Relaxed crystal structures

In2Zr4N3 (P-3m1), relaxed in r2SCAN:
{"group": "P-3m1", "cell": {"a": 3.272, "c": 15.383}, "sites": [["N", "1a", 0, 0, 0], ["Zr", "2d", "1/3", "2/3", 0.0882], ["N", "2d", "2/3", "1/3", 0.171], ["Zr", "2c", 0, 0, 0.252], ["In", "2d", "1/3", "2/3", 0.4147]]}

In2Hf4N3 (R3m), relaxed in r2SCAN:
{"group": "R3m", "cell": {"a": 3.202, "c": 46.701}, "sites": [["N", "3a", 0, 0, 0], ["Hf", "3a", 0, 0, 0.3641], ["Hf", "3a", 0, 0, 0.3024], ["N", "3a", 0, 0, 0.7236], ["N", "3a", 0, 0, 0.6097], ["Hf", "3a", 0, 0, 0.0849], ["Hf", "3a", 0, 0, 0.9151], ["In", "3a", 0, 0, 0.4712], ["In", "3a", 0, 0, 0.1951]]}

Hf5Sn2N4 (P-3m1), relaxed in r2SCAN:
{"group": "P-3m1", "cell": {"a": 3.195, "c": 18.199}, "sites": [["Hf", "1a", 0, 0, 0], ["N", "2d", "1/3", "2/3", 0.0693], ["Hf", "2d", "2/3", "1/3", 0.1472], ["N", "2d", "1/3", "2/3", 0.2213], ["Hf", "2c", 0, 0, 0.2924], ["Sn", "2d", "2/3", "1/3", 0.4245]]}

Hf5Sn2N4 (P-3m1), relaxed in r2SCAN:
{"group": "P-3m1", "cell": {"a": 3.209, "c": 18.916}, "sites": [["Hf", "1a", 0, 0, 0], ["N", "2d", "1/3", "2/3", 0.0698], ["Hf", "2d", "2/3", "1/3", 0.1393], ["N", "2c", 0, 0, 0.2061], ["Hf", "2d", "1/3", "2/3", 0.275], ["Sn", "2d", "2/3", "1/3", 0.4092]]}

In2Zr4N5 (P-3m1), relaxed in r2SCAN:
{"group": "P-3m1", "cell": {"a": 3.273, "c": 17.791}, "sites": [["N", "1a", 0, 0, 0], ["Zr", "2d", "1/3", "2/3", 0.0716], ["N", "2d", "2/3", "1/3", 0.1478], ["Zr", "2c", 0, 0, 0.2283], ["N", "2d", "1/3", "2/3", 0.2815], ["In", "2d", "1/3", "2/3", 0.411]]}

In2Ti5N4 (R-3m), relaxed in r2SCAN:
{"group": "R-3m", "cell": {"a": 3.053, "c": 50.783}, "sites": [["Ti", "3a", 0, 0, 0], ["N", "6c", 0, 0, 0.3567], ["Ti", "6c", 0, 0, 0.7143], ["N", "6c", 0, 0, 0.072], ["Ti", "6c", 0, 0, 0.426], ["In", "6c", 0, 0, 0.8068]]}

Sc2In2Ti3N4 (R-3m), relaxed in r2SCAN:
{"group": "R-3m", "cell": {"a": 3.11, "c": 51.7}, "sites": [["Ti", "3a", 0, 0, 0], ["N", "6c", 0, 0, 0.3559], ["Sc", "6c", 0, 0, 0.7151], ["N", "6c", 0, 0, 0.0747], ["Ti", "6c", 0, 0, 0.4282], ["In", "6c", 0, 0, 0.8076]]}
